Relaxed surfaces of Sc2NiAs (Pmc21)

Miller indices refer to the conventional cell with roughly a = 3.8 Å, b = 5.3 Å, c = 7.0 Å. A slab's termination, or an adsorbate's site, needn't be the most stable one. Unless it was free, the lattice is the bulk crystal's, which may come from another functional.

A (102) slab (6 As, 6 Ni and 12 Sc atoms), relaxed in r2SCAN with the first 12 atoms held:
24
Lattice="5.3143 0 0 0 10.3344 0 0 0 20.8917" pbc="T T F"
Ni 2.111 0.067 6.448
Ni 3.203 5.234 6.448
Sc 2.09 2.713 6.488
Sc 3.224 7.88 6.488
Sc 4.618 0.672 6.917
As 4.744 3.4 6.867
Sc 0.696 5.839 6.917
As 0.57 8.567 6.867
Ni 3.215 2.52 8.769
Ni 2.099 7.687 8.769
Sc 2.055 0.04 8.884
Sc 3.259 5.207 8.884
Sc 0.665 3.067 9.421
Sc 4.65 8.234 9.421
As 4.689 0.66 9.591
As 0.626 5.827 9.591
Ni 2.14 4.727 11.252
Ni 3.174 9.894 11.252
Sc 3.234 2.277 11.406
Sc 2.08 7.444 11.406
Sc 0.635 0.165 11.907
Sc 4.68 5.332 11.907
As 0.642 2.92 12.24
As 4.673 8.088 12.24

A (102) slab (6 As, 6 Ni and 12 Sc atoms), relaxed in r2SCAN with the first 12 atoms held:
24
Lattice="5.3143 0 0 0 10.3344 0 0 0 20.8917" pbc="T T F"
As 0.644 2.963 6.14
As 4.67 8.13 6.14
Sc 0.642 0.208 6.466
Sc 4.672 5.375 6.466
Sc 3.237 2.318 6.971
Sc 2.077 7.486 6.971
Ni 2.142 4.765 7.117
Ni 3.173 9.932 7.117
As 4.684 0.703 8.769
As 0.63 5.87 8.769
Sc 0.704 3.108 8.968
Sc 4.61 8.275 8.968
Sc 2.054 0.076 9.481
Sc 3.261 5.243 9.481
Ni 3.269 2.584 9.579
Ni 2.046 7.751 9.579
Sc 4.616 0.688 11.462
As 4.756 3.414 11.524
Sc 0.698 5.856 11.462
As 0.558 8.581 11.524
Ni 2.104 0.084 11.92
Sc 2.106 2.724 11.879
Ni 3.21 5.251 11.92
Sc 3.208 7.891 11.879

A (102) slab with O added as an adsorbate (6 As, 6 Ni, 1 O and 12 Sc atoms), relaxed in r2SCAN with the first 12 atoms held:
25
Lattice="5.3143 0 0 0 10.3344 0 0 0 20.8917" pbc="T T F"
As 0.644 2.963 6.14
As 4.67 8.13 6.14
Sc 0.642 0.208 6.466
Sc 4.672 5.375 6.466
Sc 3.237 2.318 6.971
Sc 2.077 7.486 6.971
Ni 2.142 4.765 7.117
Ni 3.173 9.932 7.117
As 4.684 0.703 8.769
As 0.63 5.87 8.769
Sc 0.704 3.108 8.968
Sc 4.61 8.275 8.968
Sc 2.038 0.079 9.478
Sc 3.277 5.224 9.473
Ni 3.283 2.59 9.563
Ni 2.032 7.751 9.582
Sc 4.583 0.701 11.448
As 0.491 8.649 11.45
As 4.783 3.41 11.531
Sc 0.743 5.94 11.534
Sc 2.126 2.662 11.845
Ni 2.061 0.104 11.928
Sc 3.133 7.932 11.967
Ni 3.403 5.132 12.052
O 2.254 6.326 12.755

A (102) slab with O added as an adsorbate (6 As, 6 Ni, 1 O and 12 Sc atoms), relaxed in r2SCAN with the first 12 atoms held:
25
Lattice="5.3143 0 0 0 10.3344 0 0 0 20.8917" pbc="T T F"
Ni 2.111 0.067 6.448
Ni 3.203 5.234 6.448
Sc 2.09 2.713 6.488
Sc 3.224 7.88 6.488
Sc 4.618 0.672 6.917
As 4.744 3.4 6.867
Sc 0.696 5.839 6.917
As 0.57 8.567 6.867
Ni 3.215 2.52 8.769
Ni 2.099 7.687 8.769
Sc 2.055 0.04 8.884
Sc 3.259 5.207 8.884
Sc 0.655 3.066 9.434
Sc 4.651 8.227 9.454
As 4.68 0.661 9.636
As 0.626 5.818 9.577
Ni 3.126 9.63 11.078
Ni 2.135 4.703 11.238
Sc 2.078 7.344 11.451
Sc 3.226 2.275 11.561
Sc 4.668 5.345 11.906
Sc 0.754 0.197 12.05
As 0.54 2.993 12.241
As 4.747 8.051 12.286
O 2.608 0.6 12.412
